Relaxed structures from a DFT study of a vacancy of O at the 180° domain wall on (010) in polar orthorhombic (Pca21) Hf0.5Zr0.5O2

They can include metastable forms and reference structures, such as a clean host or a free molecule. Learned potentials proposed many of the starting structures, and made any amorphous part.

The defect with the wall at one place (Hf28O111Zr28, charge +1, net moment 1 μB), relaxed in r2SCAN+rVV10:
167
Lattice="5.0629 5.2509 0 -5.0629 5.2509 0 0.001 0.0001 35.2089" pbc="T T T"
O -1.215 1.372 0.221
O -3.763 6.507 0.224
O 1.3 6.507 0.224
O -1.215 6.623 0.221
Hf 0.076 2.806 1.153
Zr -2.457 5.076 1.159
Zr 2.606 5.076 1.159
Hf 0.076 8.057 1.153
O -3.111 3.274 2.107
O 1.952 3.274 2.107
O -0.57 4.559 2.135
O -0.57 9.81 2.135
O -0.556 1.936 2.881
O -3.099 5.902 2.906
O 1.964 5.902 2.906
O -0.556 7.187 2.881
Zr -2.432 7.709 3.844
Zr 2.631 7.708 3.844
Hf 0.099 0.176 3.85
Hf 0.099 5.427 3.85
O -1.163 3.865 4.821
O -3.709 4.017 4.819
O 1.354 4.017 4.819
O -1.163 9.116 4.822
O -1.156 1.236 5.231
O -1.156 6.486 5.231
O -3.703 6.647 5.233
O 1.36 6.647 5.233
Hf 0.095 2.8 6.177
Zr -2.436 5.089 6.184
Zr 2.627 5.089 6.184
Hf 0.095 8.05 6.178
O -3.13 3.299 7.168
O 1.932 3.3 7.167
O -0.587 4.541 7.194
O -0.587 9.792 7.194
O -0.576 1.923 7.896
O -3.116 5.92 7.923
O 1.947 5.918 7.925
O -0.574 7.174 7.897
Hf 0.106 0.179 8.874
Hf 0.107 5.426 8.876
Zr -2.424 7.717 8.867
Zr 2.64 7.715 8.866
O -1.155 3.86 9.865
O -3.703 4.028 9.863
O 1.361 4.027 9.867
O -1.157 9.116 9.867
O -1.139 1.234 10.269
O -1.14 6.487 10.264
O -3.688 6.659 10.264
O 1.377 6.657 10.269
Hf 0.106 2.8 11.212
Zr -2.424 5.096 11.209
Zr 2.639 5.095 11.215
Hf 0.109 8.057 11.2
O -3.124 3.307 12.213
O 1.937 3.308 12.216
O -0.576 4.545 12.229
O -0.579 9.791 12.244
O -0.567 1.927 12.949
O -0.561 7.179 12.929
O -3.109 5.923 12.951
O 1.968 5.923 12.97
Hf 0.121 0.183 13.912
Hf 0.118 5.441 13.895
Zr -2.393 7.717 13.888
Zr 2.645 7.727 13.9
O -1.14 3.879 14.886
O -3.689 4.042 14.916
O 1.362 4.034 14.91
O -1.148 9.122 14.92
O -1.121 6.47 15.303
O -3.657 6.669 15.281
O 1.387 6.673 15.301
O -1.11 1.27 15.359
Hf 0.154 2.841 16.171
Zr -2.422 5.093 16.259
Zr 2.651 5.115 16.278
Hf 0.109 8.048 16.258
O -3.152 3.316 17.273
O 1.922 3.318 17.258
O -0.62 4.423 17.324
O -0.593 9.838 17.297
O -0.6 7.131 17.939
O -3.196 5.95 17.955
O 1.937 5.95 17.985
Hf -4.91 5.324 19.012
Hf 0.106 5.399 18.975
Zr -2.433 7.699 18.962
Zr 2.571 7.725 18.999
O -1.139 3.807 19.927
O 1.383 4.024 19.929
O -1.133 9.05 19.945
O -3.683 4.006 19.955
O -1.146 1.208 20.173
O -1.153 6.441 20.32
O -3.696 6.625 20.339
O 1.357 6.635 20.352
Hf 0.125 2.787 21.309
Zr 2.654 5.073 21.323
Hf 0.094 8.013 21.349
Zr -2.403 5.072 21.361
O -3.107 3.265 22.262
O 1.968 3.273 22.252
O -0.551 4.541 22.282
O -0.55 9.806 22.264
O -0.607 1.893 22.969
O 1.932 5.89 23.035
O -0.6 7.157 23.022
O -3.127 5.897 23.05
Hf 0.064 0.167 24.022
Hf 0.069 5.413 24.033
Zr -2.472 7.695 24.029
Zr 2.594 7.688 24.018
O 1.283 3.868 24.935
O -1.232 3.988 24.931
O 3.831 3.993 24.929
O 1.282 9.118 24.931
O -1.2 1.252 25.37
O 1.308 1.361 25.377
O -1.204 6.5 25.384
O 1.313 6.609 25.376
Hf 0.022 2.797 26.338
Zr -2.508 5.064 26.341
Zr 2.559 5.067 26.343
Hf 0.024 8.048 26.334
O -1.856 3.26 27.262
O 0.668 4.556 27.291
O -1.855 8.512 27.261
O 0.666 9.806 27.29
O 0.667 1.923 28.041
O 0.668 7.173 28.038
O -1.854 5.895 28.065
O 3.214 5.898 28.062
Hf 0.016 0.167 29.035
Hf 0.014 5.418 29.034
Zr -2.517 7.699 29.029
Zr 2.546 7.7 29.03
O 1.269 3.859 29.971
O -1.248 4.005 29.969
O 3.815 4.005 29.968
O 1.269 9.11 29.972
O -1.239 1.377 30.393
O -3.785 6.486 30.392
O 1.277 6.486 30.39
O -1.239 6.629 30.394
Hf 0.014 2.796 31.356
Zr -2.517 5.075 31.365
Zr 2.546 5.074 31.365
Hf 0.014 8.047 31.357
O -1.853 3.269 32.298
O 0.665 4.557 32.322
O -1.853 8.52 32.298
O 0.665 9.808 32.322
O 0.68 1.931 33.072
O -1.843 5.894 33.101
O 3.22 5.894 33.101
O 0.68 7.182 33.072
Hf 0.036 0.179 34.055
Hf 0.036 5.429 34.055
Zr -2.494 7.699 34.051
Zr 2.569 7.699 34.051
O -1.188 3.881 34.982
O -3.734 3.999 34.984
O 1.329 3.999 34.984
O -1.188 9.132 34.982
